Relaxed crystal structures

AgCdAlTe3 (Cm), relaxed in HSE06:
{"group": "Cm", "cell": {"a": 14.93, "b": 4.452, "c": 6.483, "beta": 115.7}, "sites": [["Ag", "2a", 0, 0, 0], ["Cd", "2a", 0.3285, 0, 0.3249], ["Al", "2a", 0.6599, 0, 0.6408], ["Te", "2a", 0.1611, 0, 0.881], ["Te", "2a", 0.5022, 0, 0.2584], ["Te", "2a", 0.8234, 0, 0.5874]]}

AgCdAlTe3 (C222), relaxed in HSE06:
{"group": "C222", "cell": {"a": 6.333, "b": 18.725, "c": 6.527}, "sites": [["Cd", "2a", 0, 0, 0], ["Cd", "2c", 0.5, 0, 0.5], ["Ag", "4g", 0, 0.3281, 0], ["Al", "4h", 0, 0.169, 0.5], ["Te", "8l", 0.2394, 0.0906, 0.2564], ["Te", "4k", 0.25, 0.25, 0.7266]]}

Ag2GaAlTe4 (I-4), relaxed in HSE06:
{"group": "I-4", "cell": {"a": 6.384, "c": 12.107}, "sites": [["Ag", "2a", 0, 0, 0], ["Ag", "2c", 0, 0.5, 0.25], ["Ga", "2b", 0, 0, 0.5], ["Al", "2d", 0, 0.5, 0.75], ["Te", "8g", 0.2274, 0.2503, 0.6255]]}

CuZn2AlTe4 (I-42m), relaxed in HSE06:
{"group": "I-42m", "cell": {"a": 6.112, "c": 12.135}, "sites": [["Cu", "2a", 0, 0, 0], ["Zn", "4d", 0, 0.5, 0.25], ["Al", "2b", 0, 0, 0.5], ["Te", "8i", 0.2486, 0.2486, 0.1223]]}

BeAl2Te4 (I-4), relaxed in HSE06:
{"group": "I-4", "cell": {"a": 5.865, "c": 11.777}, "sites": [["Be", "2a", 0, 0, 0], ["Al", "2b", 0, 0, 0.5], ["Al", "2c", 0, 0.5, 0.25], ["Te", "8g", 0.2244, 0.2508, 0.8737]]}

MgAl2Te4 (I-4), relaxed in HSE06:
{"group": "I-4", "cell": {"a": 6.248, "c": 11.756}, "sites": [["Mg", "2a", 0, 0, 0], ["Al", "2b", 0, 0, 0.5], ["Al", "2c", 0, 0.5, 0.25], ["Te", "8g", 0.2578, 0.2671, 0.8653]]}

LiCdAlTe3 (Cm), relaxed in HSE06:
{"group": "Cm", "cell": {"a": 14.836, "b": 4.405, "c": 6.431, "beta": 115.54}, "sites": [["Li", "2a", 0, 0, 0], ["Cd", "2a", 0.3314, 0, 0.3182], ["Al", "2a", 0.6611, 0, 0.6352], ["Te", "2a", 0.16, 0, 0.8773], ["Te", "2a", 0.5051, 0, 0.2468], ["Te", "2a", 0.8273, 0, 0.5892]]}
